Relaxed structures from a DFT study of interstitial Ni at the Si core of the basal 90° Shockley partial in SiC (P63mc)

They can include metastable forms and reference structures, such as a clean host or a free molecule. Learned potentials proposed many of the starting structures, and made any amorphous part.

The defect in the dipole's cell (C448NiSi448, charge -2), relaxed in r2SCAN:
897
Lattice="19.5527 -20.1928 -1.5565 17.7566 20.1928 1.5522 0 0 12.3107" pbc="T T T"
Si 8.972 -2.39 -0.184
C 8.887 -5.511 -0.064
C 17.605 -17.961 -0.013
Si 19.384 -17.342 -0.009
C 19.466 -15.448 -0.011
Si 15.951 -14.789 -0.012
Si 21.248 -14.825 -0.012
C 15.977 -12.899 -0.013
C 21.286 -12.922 -0.014
Si 14.207 -12.28 -0.013
Si 19.512 -12.292 -0.013
Si 24.853 -12.306 -0.02
C 14.202 -10.404 -0.014
C 19.516 -10.399 -0.012
C 24.862 -10.397 -0.015
Si 12.425 -9.799 -0.016
Si 17.736 -9.771 -0.012
Si 23.077 -9.759 -0.012
Si 28.432 -9.748 -0.016
C 12.405 -7.922 -0.021
C 17.708 -7.878 -0.011
C 23.06 -7.853 -0.009
C 28.44 -7.819 -0.01
Si 8.88 -7.362 -0.037
Si 14.162 -7.29 -0.013
Si 19.475 -7.247 -0.01
Si 24.842 -7.203 -0.008
Si 30.235 -7.182 -0.014
C 14.118 -5.411 -0.009
C 19.413 -5.358 -0.007
C 24.795 -5.303 -0.005
C 30.262 -5.268 -0.017
Si 10.64 -4.893 -0.02
Si 5.413 -4.818 -0.022
Si 15.86 -4.753 -0.006
Si 21.176 -4.713 -0.009
Si 32.092 -4.67 -0.011
Si 26.585 -4.636 0.01
C 10.649 -3.06 -0.009
C 5.501 -2.931 -0.02
C 15.756 -2.861 0.003
C 21.043 -2.819 -0.015
C 32.205 -2.779 -0.019
C 26.42 -2.743 -0.018
Si 13.976 -2.257 0.004
Si 3.802 -2.241 0.01
Si 19.236 -2.203 -0.006
Si 24.558 -2.129 -0.019
Si 30.406 -2.05 0.004
C 13.772 -0.369 0.028
C 19.027 -0.317 -0.002
C 24.275 -0.259 -0.01
C 36.044 -0.302 -0.008
C 4.069 -0.347 0.071
Si 5.939 0.242 0.122
Si 11.983 0.228 0.071
Si 27.759 0.503 0.119
Si 9.403 0.203 1.202
C 8.074 -3.033 1.363
C 8.967 2.095 1.413
C 20.25 -17.98 1.534
C 22.128 -15.466 1.529
C 16.819 -15.429 1.526
Si 18.59 -14.81 1.527
Si 23.924 -14.85 1.521
C 13.326 -12.885 1.525
C 18.626 -12.913 1.526
C 23.955 -12.938 1.521
Si 16.856 -12.286 1.526
Si 22.177 -12.298 1.525
C 11.546 -10.417 1.523
C 16.856 -10.401 1.527
C 22.185 -10.4 1.526
C 27.538 -10.403 1.521
Si 9.77 -9.818 1.519
Si 15.079 -9.783 1.526
Si 20.401 -9.768 1.528
Si 25.758 -9.748 1.524
C 9.76 -7.951 1.509
C 15.053 -7.898 1.525
C 20.375 -7.869 1.53
C 25.754 -7.829 1.53
Si 11.524 -7.333 1.524
Si 16.813 -7.263 1.528
Si 22.15 -7.234 1.53
Si 27.545 -7.163 1.533
C 6.259 -5.463 1.514
C 11.502 -5.47 1.528
C 16.756 -5.376 1.532
C 22.087 -5.342 1.532
C 27.536 -5.237 1.541
Si 8.029 -4.883 1.456
Si 13.233 -4.792 1.529
Si 18.508 -4.731 1.533
Si 23.859 -4.687 1.534
Si 29.392 -4.588 1.543
C 2.907 -2.875 1.54
C 13.158 -2.9 1.542
C 18.387 -2.838 1.536
C 23.699 -2.792 1.527
Si 6.377 -2.362 1.526
Si 11.39 -2.314 1.526
Si 16.591 -2.22 1.543
Si 21.884 -2.18 1.53
Si 33.191 -2.164 1.512
Si 27.035 -1.934 1.515
C 21.652 -0.298 1.53
C 33.433 -0.275 1.517
Si 19.867 0.324 1.537
Si 35.201 0.337 1.532
Si 25.073 0.418 1.546
Si 29.898 0.477 1.509
C 19.71 2.217 1.541
C 30.137 2.369 1.533
Si 5.188 2.797 1.544
Si 10.749 2.759 1.515
Si 16.145 2.821 1.546
Si 21.461 2.858 1.539
Si 31.887 2.913 1.532
C 5.254 4.699 1.535
C 10.686 4.662 1.53
C 16.062 4.711 1.542
C 21.389 4.744 1.541
C 31.945 4.802 1.539
Si 7.058 5.312 1.508
Si 12.467 5.319 1.539
Si 17.834 5.353 1.542
Si 23.148 5.388 1.542
Si 28.426 5.445 1.542
C 7.078 7.234 1.526
C 12.442 7.229 1.54
C 17.795 7.248 1.541
C 23.116 7.271 1.541
C 28.422 7.317 1.539
Si 10.653 7.861 1.536
Si 16.012 7.87 1.542
Si 21.342 7.878 1.541
Si 26.649 7.902 1.542
C 10.656 9.776 1.54
C 16.008 9.762 1.542
C 21.329 9.758 1.54
C 26.641 9.768 1.534
Si 14.23 10.405 1.542
Si 19.559 10.391 1.542
Si 24.866 10.373 1.536
C 24.864 12.243 1.533
C 14.258 12.307 1.543
C 19.575 12.281 1.543
Si 16.046 12.93 1.544
Si 21.35 12.892 1.54
C 16.112 14.819 1.544
C 21.396 14.775 1.542
Si 17.904 15.448 1.546
C 18.037 17.342 1.549
Si 16.291 17.995 1.544
C 29.618 -2.701 1.569
C 11.15 -0.423 1.592
C 1.366 -0.318 1.551
C 16.372 -0.333 1.559
C 26.798 -0.141 1.624
Si 3.164 0.301 1.567
Si 14.557 0.283 1.583
C 3.365 2.194 1.55
C 14.373 2.177 1.55
C 24.946 2.296 1.551
Si 26.688 2.944 1.568
C 26.664 4.822 1.555
C 6.751 -0.525 1.758
C 8.28 -0.53 2.472
Si 8.808 -2.362 2.906
Si 8.88 -7.349 3.043
C 8.876 -5.487 3.019
Si 10.614 -4.838 3.048
C 30.873 -0.216 3.012
Si 7.943 2.721 2.972
C 7.956 4.644 3.026
C 17.594 -17.963 3.067
Si 19.377 -17.344 3.07
C 19.462 -15.449 3.067
Si 15.947 -14.794 3.065
Si 21.245 -14.825 3.066
C 15.976 -12.903 3.065
C 21.283 -12.923 3.064
Si 14.205 -12.287 3.065
Si 19.51 -12.293 3.066
Si 24.855 -12.308 3.057
C 14.203 -10.41 3.065
C 19.515 -10.401 3.067
C 24.863 -10.398 3.063
Si 12.427 -9.804 3.061
Si 17.735 -9.773 3.067
Si 23.076 -9.762 3.066
Si 28.432 -9.746 3.062
C 12.411 -7.933 3.057
C 17.707 -7.88 3.068
C 23.057 -7.858 3.069
C 28.442 -7.819 3.069
Si 14.164 -7.291 3.062
Si 19.474 -7.248 3.069
Si 24.838 -7.21 3.069
Si 30.244 -7.195 3.063
C 14.122 -5.412 3.064
C 19.411 -5.359 3.073
C 24.784 -5.317 3.074
C 30.287 -5.303 3.063
Si 5.413 -4.824 3.063
Si 15.86 -4.751 3.071
Si 21.173 -4.714 3.073
Si 32.118 -4.684 3.066
Si 26.57 -4.638 3.085
C 5.505 -2.945 3.072
C 10.572 -2.941 3.056
C 15.754 -2.857 3.08
C 21.038 -2.821 3.077
C 32.339 -2.803 3.063
C 26.309 -2.749 3.106
Ni 28.32 -2.503 3.111
Si 3.796 -2.251 3.08
Si 13.968 -2.251 3.086
Si 19.232 -2.202 3.078
Si 24.511 -2.12 3.079
Si 30.619 -2.076 3.054
C 3.985 -0.352 3.11
C 13.687 -0.368 3.141
C 19.017 -0.317 3.076
C 24.236 -0.255 3.073
C 36.042 -0.302 3.083
Si 5.772 0.239 3.146
Si 0.527 0.32 3.097
Si 17.227 0.309 3.087
Si 22.468 0.352 3.077
Si 32.592 0.375 3.05
C 6.075 2.131 3.067
C 11.657 2.12 3.086
C 17.057 2.203 3.083
C 22.334 2.244 3.081
C 32.737 2.268 3.071
C 27.545 2.366 3.107
Si 2.497 2.83 3.093
Si 13.447 2.783 3.09
Si 18.814 2.84 3.079
Si 24.075 2.901 3.083
Si 34.499 2.871 3.076
Si 29.284 2.982 3.07
C 13.373 4.682 3.08
C 18.734 4.727 3.08
C 24.028 4.78 3.084
C 29.303 4.849 3.078
Si 9.758 5.284 3.064
Si 15.154 5.336 3.082
Si 20.497 5.367 3.079
Si 25.788 5.42 3.089
Si 31.072 5.427 3.077
C 9.758 7.212 3.074
C 15.12 7.238 3.081
C 20.46 7.257 3.079
C 25.767 7.296 3.082
Si 7.978 7.871 3.068
Si 13.332 7.864 3.081
Si 18.682 7.874 3.08
Si 23.995 7.889 3.079
Si 29.308 7.906 3.079
C 13.333 9.767 3.081
C 18.672 9.761 3.08
C 23.982 9.76 3.076
Si 11.554 10.426 3.077
Si 16.9 10.398 3.081
Si 22.212 10.381 3.078
C 11.575 12.341 3.077
C 16.923 12.294 3.083
C 22.218 12.263 3.078
Si 18.703 12.915 3.082
Si 23.99 12.86 3.071
Si 13.372 12.957 3.079
C 13.432 14.849 3.077
C 18.764 14.803 3.085
Si 20.547 15.423 3.083
Si 15.241 15.47 3.081
C 15.391 17.362 3.076
Si 18.931 17.978 3.093
Si 11.813 0.219 3.187
Si 27.815 0.476 3.188
Si 8.341 0.212 4.293
C 8.06 -3.012 4.496
Si 29.925 0.469 4.465
C 8.797 2.082 4.503
C 20.245 -17.979 4.608
C 22.126 -15.465 4.603
C 16.809 -15.438 4.604
Si 18.585 -14.815 4.606
Si 23.922 -14.848 4.596
C 13.321 -12.897 4.603
C 18.623 -12.917 4.605
C 23.955 -12.938 4.596
Si 16.853 -12.29 4.605
Si 22.177 -12.298 4.603
C 11.547 -10.418 4.599
C 16.855 -10.403 4.605
C 22.185 -10.399 4.606
C 27.538 -10.404 4.597
Si 9.77 -9.82 4.594
Si 15.078 -9.783 4.603
Si 20.401 -9.767 4.606
Si 25.759 -9.747 4.602
C 9.761 -7.953 4.581
C 15.052 -7.897 4.603
C 20.377 -7.868 4.608
C 25.756 -7.827 4.607
Si 11.522 -7.331 4.587
Si 16.812 -7.262 4.606
Si 22.152 -7.231 4.608
Si 27.547 -7.16 4.611
C 6.259 -5.469 4.596
C 11.5 -5.464 4.581
C 16.755 -5.376 4.61
C 22.091 -5.338 4.613
C 27.542 -5.228 4.622
Si 8.02 -4.875 4.555
Si 13.239 -4.803 4.603
Si 18.507 -4.731 4.613
Si 23.865 -4.681 4.616
Si 29.405 -4.603 4.593
C 2.909 -2.87 4.622
C 13.173 -2.922 4.614
C 18.385 -2.837 4.618
C 23.71 -2.785 4.636
C 29.662 -2.73 4.562
Si 11.409 -2.367 4.626
Si 6.381 -2.303 4.608
Si 16.592 -2.219 4.62
Si 21.882 -2.177 4.625
Si 33.191 -2.169 4.617
C 1.383 -0.319 4.646
C 16.385 -0.333 4.627
C 21.622 -0.297 4.61
C 33.405 -0.277 4.612
Si 14.582 0.286 4.642
Si 19.849 0.325 4.618
Si 35.184 0.336 4.621
Si 25.029 0.413 4.612
C 3.38 2.188 4.635
C 14.388 2.18 4.624
C 19.701 2.219 4.62
C 24.931 2.297 4.626
C 30.127 2.353 4.601
Si 10.68 2.687 4.598
Si 5.208 2.783 4.628
Si 16.152 2.824 4.622
Si 21.451 2.862 4.617
Si 26.676 2.939 4.632
Si 31.879 2.909 4.607
C 10.654 4.622 4.61
C 5.261 4.688 4.615
C 16.066 4.713 4.62
C 21.385 4.747 4.619
C 26.66 4.816 4.632
C 31.94 4.796 4.616
Si 7.066 5.298 4.587
Si 12.45 5.299 4.616
Si 17.837 5.354 4.62
Si 23.141 5.4 4.616
Si 28.426 5.431 4.621
C 7.081 7.226 4.603
C 12.434 7.218 4.617
C 17.797 7.249 4.619
C 23.112 7.278 4.616
C 28.423 7.307 4.619
Si 10.652 7.862 4.613
Si 16.013 7.87 4.619
Si 21.34 7.881 4.618
Si 26.649 7.899 4.618
C 10.657 9.778 4.616
C 16.008 9.763 4.62
C 21.327 9.759 4.618
C 26.641 9.765 4.611
Si 14.231 10.408 4.619
Si 19.558 10.391 4.619
Si 24.867 10.373 4.613
C 24.865 12.246 4.609
C 14.256 12.311 4.62
C 19.574 12.281 4.621
Si 16.044 12.932 4.622
Si 21.348 12.892 4.618
C 16.11 14.823 4.624
C 21.394 14.773 4.62
Si 17.903 15.45 4.625
C 18.035 17.346 4.632
Si 16.287 17.996 4.63
Si 27.028 -1.93 4.694
C 6.599 -0.405 4.687
C 26.789 -0.135 4.743
Si 3.193 0.296 4.669
C 11.019 -0.537 4.836
C 9.48 -0.557 5.514
Si 8.973 -2.39 5.971
C 17.59 -17.966 6.141
Si 19.376 -17.346 6.146
C 19.461 -15.451 6.144
Si 15.938 -14.805 6.142
Si 21.246 -14.827 6.144
C 15.969 -12.91 6.142
C 21.284 -12.924 6.142
Si 14.202 -12.286 6.141
Si 19.51 -12.293 6.143
Si 24.853 -12.306 6.135
C 14.2 -10.408 6.14
C 19.515 -10.401 6.144
C 24.863 -10.396 6.14
Si 12.425 -9.799 6.138
Si 17.735 -9.772 6.143
Si 23.079 -9.756 6.143
Si 28.433 -9.751 6.137
C 12.405 -7.923 6.134
C 17.708 -7.879 6.145
C 23.066 -7.847 6.146
C 28.444 -7.827 6.144
Si 8.88 -7.362 6.118
Si 14.162 -7.289 6.142
Si 19.475 -7.247 6.147
Si 24.851 -7.194 6.146
Si 30.243 -7.202 6.141
C 8.887 -5.511 6.091
C 14.118 -5.411 6.146
C 30.281 -5.305 6.143
Si 10.64 -4.893 6.135
Si 5.413 -4.818 6.133
Si 15.86 -4.753 6.15
Si 32.101 -4.683 6.146
C 10.649 -3.06 6.146
C 5.501 -2.931 6.136
Si 30.436 -2.108 6.117
C 24.183 -0.256 6.133
C 30.7 -0.226 6.094
Si 22.448 0.35 6.148
Si 32.516 0.36 6.125
C 11.684 2.121 6.142
C 32.707 2.252 6.15
Si 7.954 2.725 6.09
C 7.96 4.647 6.125
Si 9.759 5.287 6.144
Si 7.978 7.87 6.145
C 19.412 -5.358 6.151
C 24.812 -5.285 6.152
Si 21.174 -4.712 6.153
Si 26.61 -4.608 6.172
C 15.756 -2.861 6.158
C 21.035 -2.819 6.163
C 32.226 -2.787 6.154
Si 13.976 -2.257 6.159
Si 3.802 -2.241 6.166
Si 19.23 -2.201 6.161
Si 24.56 -2.109 6.191
C 13.773 -0.368 6.184
C 4.07 -0.348 6.228
C 19.016 -0.315 6.167
C 36.037 -0.303 6.158
Si 11.984 0.228 6.226
Si 0.515 0.321 6.171
Si 17.217 0.309 6.173
C 6.106 2.14 6.183
C 17.054 2.202 6.165
C 22.327 2.246 6.154
C 27.503 2.36 6.205
Si 2.493 2.832 6.168
Si 13.459 2.795 6.154
Si 18.814 2.839 6.162
Si 24.056 2.932 6.151
Si 29.267 2.922 6.153
Si 34.483 2.86 6.155
C 13.378 4.689 6.156
C 18.734 4.727 6.16
C 24.021 4.8 6.154
C 29.293 4.808 6.159
Si 15.157 5.339 6.157
Si 20.498 5.367 6.16
Si 25.784 5.427 6.164
Si 31.062 5.41 6.154
C 9.759 7.214 6.151
C 15.122 7.239 6.157
C 20.46 7.257 6.158
C 25.766 7.3 6.158
Si 13.333 7.863 6.155
Si 18.682 7.874 6.159
Si 23.993 7.89 6.156
Si 29.307 7.907 6.154
C 13.335 9.765 6.157
C 18.672 9.761 6.159
C 23.982 9.76 6.153
Si 11.556 10.422 6.156
Si 16.899 10.398 6.159
Si 22.211 10.381 6.156
C 11.579 12.333 6.159
C 16.922 12.295 6.161
C 22.218 12.262 6.156
Si 18.703 12.916 6.161
Si 23.991 12.857 6.15
Si 13.374 12.954 6.162
C 13.435 14.847 6.167
C 18.763 14.805 6.164
Si 20.547 15.426 6.163
Si 15.242 15.47 6.167
C 15.391 17.362 6.178
Si 18.932 17.978 6.177
C 26.487 -2.676 6.272
Si 5.94 0.242 6.277
Si 27.159 0.548 6.47
Si 9.403 0.203 7.357
C 8.075 -3.033 7.518
Si 8.029 -4.883 7.611
Si 25.073 0.528 7.574
C 8.967 2.095 7.568
C 20.247 -17.981 7.687
C 22.127 -15.467 7.683
C 16.812 -15.436 7.681
Si 18.586 -14.814 7.681
Si 23.923 -14.85 7.676
C 13.325 -12.888 7.681
C 18.623 -12.916 7.681
C 23.955 -12.938 7.676
Si 16.854 -12.289 7.68
Si 22.178 -12.296 7.68
C 11.546 -10.416 7.677
C 16.855 -10.403 7.68
C 22.187 -10.396 7.681
C 27.538 -10.404 7.676
Si 9.77 -9.818 7.675
Si 15.078 -9.783 7.679
Si 20.403 -9.766 7.682
Si 25.758 -9.748 7.679
C 9.76 -7.95 7.664
C 15.053 -7.898 7.679
C 20.38 -7.866 7.685
C 25.757 -7.828 7.683
Si 11.523 -7.333 7.679
Si 16.812 -7.263 7.683
Si 22.156 -7.228 7.685
Si 27.548 -7.176 7.684
C 6.259 -5.463 7.669
C 11.502 -5.47 7.683
C 16.754 -5.377 7.688
C 22.098 -5.335 7.689
C 27.551 -5.258 7.691
Si 13.232 -4.792 7.684
Si 18.506 -4.731 7.69
Si 23.873 -4.675 7.692
Si 29.392 -4.646 7.68
C 2.907 -2.876 7.697
C 13.158 -2.9 7.697
C 18.38 -2.838 7.697
C 23.725 -2.785 7.71
C 29.461 -2.756 7.677
Si 6.378 -2.362 7.681
Si 11.389 -2.314 7.681
Si 16.587 -2.22 7.701
Si 21.897 -2.176 7.701
Si 33.145 -2.17 7.692
Si 27.662 -2.077 7.741
C 11.15 -0.423 7.747
C 1.368 -0.319 7.707
C 16.37 -0.333 7.721
C 21.653 -0.296 7.703
C 33.382 -0.279 7.671
Si 3.166 0.301 7.723
Si 14.556 0.284 7.742
Si 19.867 0.325 7.706
Si 35.174 0.333 7.687
Si 29.949 0.38 7.677
C 3.366 2.193 7.706
C 14.373 2.177 7.707
C 19.711 2.218 7.701
C 30.086 2.28 7.7
C 24.901 2.384 7.7
Si 5.188 2.797 7.699
Si 10.749 2.759 7.67
Si 16.145 2.821 7.704
Si 21.461 2.86 7.7
Si 31.859 2.881 7.693
Si 26.658 2.989 7.738
C 5.254 4.698 7.69
C 10.686 4.662 7.686
C 16.062 4.711 7.699
C 21.39 4.745 7.7
C 26.661 4.847 7.714
C 31.924 4.774 7.695
Si 7.059 5.312 7.663
Si 12.467 5.319 7.694
Si 17.835 5.353 7.699
Si 23.146 5.396 7.703
Si 28.428 5.442 7.695
C 7.079 7.233 7.681
C 12.443 7.228 7.695
C 17.796 7.248 7.698
C 23.115 7.277 7.698
C 28.425 7.314 7.692
Si 10.654 7.861 7.692
Si 16.012 7.87 7.697
Si 21.341 7.88 7.697
Si 26.65 7.902 7.695
C 10.658 9.776 7.696
C 16.007 9.763 7.698
C 21.328 9.759 7.696
C 26.641 9.768 7.688
Si 14.23 10.405 7.698
Si 19.559 10.391 7.697
Si 24.866 10.372 7.692
C 24.864 12.242 7.688
C 14.256 12.308 7.702
C 19.575 12.282 7.698
Si 16.044 12.93 7.702
Si 21.349 12.893 7.696
C 16.109 14.821 7.707
C 21.396 14.775 7.697
Si 17.903 15.448 7.706
C 18.034 17.343 7.715
Si 16.286 17.995 7.716
C 28.162 -0.237 7.817
C 6.752 -0.525 7.913
C 8.281 -0.53 8.627
Si 8.809 -2.362 9.061
Si 7.943 2.721 9.127
C 17.595 -17.963 9.217
Si 19.377 -17.343 9.222
C 19.462 -15.449 9.22
Si 15.952 -14.789 9.221
Si 21.245 -14.824 9.22
C 15.978 -12.9 9.221
C 21.284 -12.922 9.218
Si 14.207 -12.283 9.22
Si 19.51 -12.292 9.22
Si 24.855 -12.308 9.212
C 14.203 -10.407 9.218
C 19.515 -10.399 9.221
C 24.864 -10.397 9.218
Si 12.427 -9.804 9.216
Si 17.735 -9.772 9.22
Si 23.08 -9.756 9.22
Si 28.432 -9.75 9.217
C 12.411 -7.932 9.213
C 17.708 -7.879 9.222
C 23.067 -7.846 9.223
C 28.44 -7.825 9.225
Si 8.88 -7.349 9.198
Si 14.164 -7.291 9.217
Si 19.476 -7.247 9.223
Si 24.852 -7.195 9.223
Si 30.236 -7.192 9.231
C 8.876 -5.486 9.174
C 14.12 -5.412 9.219
C 19.413 -5.358 9.227
C 24.817 -5.287 9.224
C 30.263 -5.281 9.241
Si 5.414 -4.824 9.219
Si 10.614 -4.838 9.204
Si 15.859 -4.751 9.227
Si 21.176 -4.712 9.227
Si 32.094 -4.688 9.231
Si 26.616 -4.61 9.221
C 5.507 -2.945 9.227
C 10.573 -2.941 9.211
C 15.75 -2.858 9.236
C 21.036 -2.821 9.231
C 32.195 -2.798 9.237
C 26.557 -2.687 9.212
Si 3.799 -2.251 9.235
Si 13.966 -2.251 9.242
Si 19.233 -2.203 9.234
Si 24.658 -2.112 9.203
Si 30.413 -2.097 9.235
C 19.025 -0.318 9.24
C 36.035 -0.303 9.23
C 24.377 -0.237 9.177
C 30.803 -0.241 9.209
Si 0.523 0.319 9.248
Si 17.231 0.309 9.248
Si 22.543 0.352 9.215
Si 32.558 0.355 9.224
C 6.075 2.131 9.222
C 11.656 2.12 9.242
C 17.06 2.203 9.24
C 22.347 2.242 9.239
C 32.717 2.253 9.23
Si 2.496 2.829 9.247
Si 13.446 2.783 9.246
Si 18.819 2.84 9.239
Si 34.488 2.863 9.231
Si 29.282 2.974 9.243
C 7.956 4.644 9.181
C 13.373 4.682 9.236
C 18.736 4.727 9.237
C 29.302 4.842 9.231
Si 9.758 5.284 9.22
Si 15.154 5.336 9.238
Si 20.5 5.367 9.238
Si 31.07 5.423 9.235
C 9.758 7.212 9.229
C 15.12 7.238 9.236
C 20.461 7.257 9.237
C 25.766 7.307 9.238
Si 7.978 7.87 9.223
Si 13.332 7.864 9.236
Si 18.683 7.874 9.236
Si 23.993 7.892 9.237
Si 29.309 7.909 9.231
C 13.333 9.767 9.238
C 18.672 9.761 9.236
C 23.981 9.762 9.232
Si 11.554 10.425 9.237
Si 16.9 10.398 9.237
Si 22.211 10.382 9.234
C 11.573 12.341 9.244
C 16.923 12.294 9.239
C 22.218 12.264 9.234
Si 18.703 12.914 9.239
Si 23.99 12.86 9.227
Si 13.371 12.955 9.241
C 13.426 14.849 9.245
C 18.764 14.803 9.242
Si 20.547 15.423 9.239
Si 15.234 15.47 9.246
C 3.987 -0.352 9.265
C 13.684 -0.368 9.297
Si 5.773 0.239 9.3
Si 11.812 0.219 9.343
C 27.524 2.382 9.273
Si 24.073 2.919 9.256
C 24.028 4.794 9.251
Si 25.784 5.437 9.251
C 15.36 17.365 9.252
Si 18.931 17.977 9.252
Si 27.867 0.557 9.516
Si 8.341 0.212 10.448
C 9.761 -7.952 10.737
Si 11.522 -7.331 10.743
C 11.5 -5.464 10.737
Si 8.021 -4.874 10.71
C 8.061 -3.012 10.651
C 23.746 -2.775 10.737
Si 29.929 0.524 10.738
C 8.797 2.082 10.658
Si 7.066 5.298 10.743
C 20.248 -17.978 10.761
C 22.127 -15.464 10.758
C 16.818 -15.431 10.76
Si 18.59 -14.812 10.761
Si 23.923 -14.848 10.751
C 13.327 -12.883 10.759
C 18.626 -12.914 10.76
C 23.955 -12.937 10.751
Si 16.857 -12.284 10.759
Si 22.178 -12.296 10.756
C 11.546 -10.416 10.755
C 16.856 -10.399 10.759
C 22.186 -10.397 10.758
C 27.538 -10.403 10.754
Si 9.77 -9.818 10.75
Si 15.079 -9.781 10.758
Si 20.402 -9.765 10.76
Si 25.758 -9.748 10.757
C 15.052 -7.896 10.758
C 20.379 -7.866 10.762
C 25.754 -7.828 10.762
Si 16.812 -7.262 10.761
Si 22.156 -7.228 10.763
Si 27.543 -7.168 10.764
C 6.26 -5.469 10.751
C 16.754 -5.377 10.764
C 22.1 -5.333 10.764
C 27.527 -5.243 10.772
Si 13.238 -4.804 10.759
Si 18.506 -4.732 10.766
Si 23.877 -4.674 10.759
Si 29.34 -4.58 10.773
C 2.911 -2.87 10.775
C 13.172 -2.922 10.77
C 18.382 -2.84 10.77
C 29.337 -2.613 10.779
Si 11.408 -2.368 10.782
Si 6.382 -2.303 10.763
Si 16.59 -2.221 10.774
Si 21.911 -2.178 10.755
Si 33.149 -2.167 10.766
Si 27.366 -2.047 10.801
C 6.6 -0.405 10.842
C 1.383 -0.318 10.796
C 16.384 -0.334 10.782
C 21.686 -0.297 10.754
C 33.406 -0.28 10.758
Si 3.193 0.296 10.822
Si 14.582 0.285 10.797
Si 19.883 0.324 10.768
Si 35.184 0.335 10.768
Si 25.144 0.387 10.773
C 3.38 2.188 10.789
C 14.388 2.179 10.779
C 19.714 2.216 10.776
C 24.963 2.28 10.78
C 30.145 2.391 10.776
Si 10.68 2.687 10.754
Si 5.208 2.783 10.782
Si 16.153 2.824 10.777
Si 21.464 2.856 10.778
Si 31.894 2.922 10.775
Si 26.68 2.968 10.812
C 10.653 4.622 10.765
C 5.261 4.689 10.77
C 16.066 4.713 10.775
C 21.39 4.743 10.777
C 26.663 4.835 10.786
C 31.946 4.805 10.773
Si 12.45 5.299 10.771
Si 17.837 5.354 10.775
Si 23.146 5.397 10.784
Si 28.429 5.445 10.776
C 7.081 7.226 10.759
C 12.434 7.217 10.773
C 17.797 7.249 10.775
C 23.114 7.277 10.778
C 28.424 7.317 10.77
Si 10.652 7.861 10.77
Si 16.013 7.87 10.774
Si 21.341 7.88 10.775
Si 26.649 7.903 10.775
C 10.657 9.776 10.774
C 16.008 9.763 10.775
C 21.328 9.759 10.773
C 26.64 9.768 10.767
Si 14.23 10.407 10.776
Si 19.559 10.391 10.775
Si 24.867 10.375 10.769
C 24.865 12.248 10.765
C 14.256 12.31 10.779
C 19.575 12.28 10.776
Si 16.045 12.93 10.778
Si 21.349 12.891 10.774
C 16.109 14.821 10.781
C 21.396 14.773 10.775
Si 17.902 15.449 10.782
C 18.029 17.346 10.789
Si 16.278 17.995 10.787
C 26.882 -0.231 10.858
C 11.018 -0.537 10.992
C 9.479 -0.557 11.67
Si 7.954 2.725 12.245
C 30.794 -0.203 12.275
Si 0.519 0.322 12.321
Si 17.223 0.308 12.322
Si 22.504 0.347 12.304
Si 32.56 0.364 12.299
C 6.105 2.14 12.338
C 11.683 2.121 12.297
C 17.056 2.202 12.318
C 22.348 2.239 12.314
C 32.734 2.261 12.307
C 27.54 2.387 12.339
Si 2.494 2.833 12.321
Si 13.458 2.795 12.309
Si 18.817 2.837 12.315
Si 24.091 2.892 12.318
Si 34.498 2.867 12.311
Si 29.289 2.982 12.32
C 7.96 4.647 12.28
C 13.378 4.689 12.311
C 18.734 4.726 12.314
C 24.033 4.775 12.316
C 29.303 4.852 12.313
Si 9.759 5.287 12.299
Si 15.156 5.339 12.312
Si 20.499 5.365 12.314
Si 25.789 5.424 12.326
Si 31.073 5.429 12.313
C 9.758 7.214 12.307
C 15.121 7.24 12.313
C 20.46 7.255 12.313
C 25.767 7.299 12.315
Si 7.978 7.871 12.301
Si 13.332 7.864 12.31
Si 18.683 7.874 12.314
Si 23.995 7.89 12.314
Si 29.309 7.909 12.311
C 13.333 9.767 12.312
C 18.673 9.76 12.314
C 23.982 9.761 12.309
Si 11.554 10.425 12.314
Si 16.9 10.397 12.314
Si 22.212 10.381 12.311
C 11.574 12.34 12.319
C 16.924 12.293 12.316
C 22.218 12.262 12.311
Si 18.704 12.915 12.315
Si 23.991 12.858 12.306
Si 13.372 12.956 12.318
C 13.427 14.849 12.322
C 18.766 14.803 12.317
Si 20.548 15.426 12.317
Si 15.235 15.469 12.32
C 15.363 17.363 12.322
Si 18.935 17.978 12.328
